Relaxed structures: In0.1875Al0.125Ga0.6875As/Al0.125Ga0.875As0.6875Sb0.3125 on GaAs(001)

Each layer is strained to the substrate's lattice, and an alloy is one quasirandom cell.

Bulk Al0.125Ga0.875As0.6875Sb0.3125, strained in its (001) plane (2 Al, 11 As, 14 Ga and 5 Sb atoms), relaxed in r2SCAN+rVV10:
32
Lattice="7.9917 0 0 0 7.9917 0 0 0 11.8584" pbc="T T T"
Ga 3.997 4.003 0.77
Ga 4.013 7.988 0.757
Al 7.983 0.102 0.857
Ga 0.004 3.923 0.858
As 2.032 0.002 2.23
As 5.967 -0.001 2.229
As 2.03 3.996 2.222
As 5.967 3.998 2.22
Ga 2.101 2.016 3.626
Ga 5.9 2.002 3.604
Ga 2.004 5.975 3.681
Ga 5.988 5.99 3.662
As 4.014 2.022 5.102
Sb 7.983 2.012 5.121
As 4.01 5.974 5.111
As 7.976 5.963 5.11
Ga 3.998 0.019 6.472
Ga 4.065 3.981 6.566
Ga 0.003 7.887 6.583
Ga 7.9 4.081 6.677
As 5.945 3.985 8.14
Sb 5.958 7.99 8.139
Sb 2.036 0.007 8.151
Sb 2.024 3.994 8.161
Al 5.873 5.886 9.646
Ga 5.988 2.076 9.706
Ga 2.117 5.997 9.747
Ga 1.993 2.002 9.805
As 4.012 2.013 11.193
As 7.967 2.016 11.198
As 4.026 5.982 11.21
Sb 7.974 5.993 11.182

A superlattice of the two layers (5 Al, 42 As, 38 Ga, 5 In and 6 Sb atoms), relaxed in r2SCAN:
96
Lattice="7.9917 0 0 0 7.9917 0 0 0 35.228" pbc="T T T"
Ga 3.992 4.016 0.67
Ga 0.004 4.074 0.697
In 3.995 7.978 0.687
In 0.002 7.894 0.768
As 1.991 4.025 2.132
As 6.001 4.025 2.125
As 2.021 7.978 2.356
As 5.972 7.977 2.353
Ga 1.979 2.06 3.632
Ga 6.014 2.06 3.629
Ga 1.998 5.941 3.673
Ga 5.994 5.94 3.67
As 3.997 2.111 5.011
As 0 2.012 5.098
As 3.997 5.892 5.057
As 7.99 5.985 5.109
Al 0.001 0.002 6.548
In 3.995 0.016 6.55
Ga 0.001 3.997 6.527
Ga 3.997 3.991 6.543
As 1.995 3.985 7.949
As 5.999 3.993 7.948
As 1.899 0.003 8.087
As 6.09 0.005 8.084
Al 1.983 2.044 9.436
Ga 6.012 2.051 9.436
Ga 1.985 5.938 9.427
Ga 6.01 5.943 9.429
As 3.996 2.093 10.828
As 3.998 5.906 10.828
As 0.004 2.113 10.86
As 0.001 5.887 10.862
In 0 0.007 12.367
In 4.001 0.005 12.368
Ga 4.001 3.998 12.36
Ga 7.99 3.996 12.396
As 2.007 3.993 13.817
As 5.988 3.995 13.827
As 1.999 0.008 13.993
As 5.998 0.008 13.999
Ga 2.003 2.042 15.326
Ga 5.991 2.04 15.335
Ga 1.994 5.955 15.304
Ga 6.002 5.959 15.315
As 0.007 5.974 16.742
As 3.994 5.977 16.71
As 0.005 2.022 16.756
As 3.993 2.021 16.761
Ga 3.987 7.967 18.139
Ga 0.002 4.003 18.187
Ga 3.998 4.027 18.16
Al 0.011 7.987 18.155
As 2.014 4.023 19.583
As 5.982 4.022 19.582
As 2.008 7.969 19.598
As 5.985 7.965 19.557
Ga 5.931 1.993 20.931
Ga 2.073 2.018 20.963
Ga 5.988 5.997 21.039
Ga 2.003 5.975 21.067
As 4.017 2.024 22.418
Sb 7.982 2.007 22.493
As 4.011 5.98 22.489
As 7.973 5.959 22.492
Ga 3.996 0.039 23.829
Ga 4.061 3.968 23.924
Ga 0.003 7.883 23.959
Ga 7.894 4.075 24.056
Sb 2.04 0.012 25.521
Sb 2.024 3.989 25.538
As 5.937 3.976 25.514
Sb 5.953 7.991 25.505
Al 5.871 5.885 27.012
Ga 5.989 2.067 27.083
Ga 2.122 6.001 27.121
Ga 1.99 1.996 27.19
As 4.016 2.005 28.57
As 7.962 2.007 28.583
As 4.032 5.984 28.585
Sb 7.971 6.001 28.559
Ga 3.996 4 29.995
Ga 4.024 7.985 30.004
Al 7.971 0.101 30.117
Ga 0.002 3.923 30.087
As 2.033 3.988 31.443
As 5.961 3.992 31.447
As 2.039 0.001 31.469
As 5.957 0.002 31.515
Ga 2.116 2.015 32.863
Ga 5.878 2.029 32.88
Ga 2.006 5.966 32.903
Ga 5.987 5.957 32.92
Sb 0.006 2.053 34.342
As 0.005 5.915 34.33
As 3.992 5.909 34.346
As 3.992 2.087 34.395
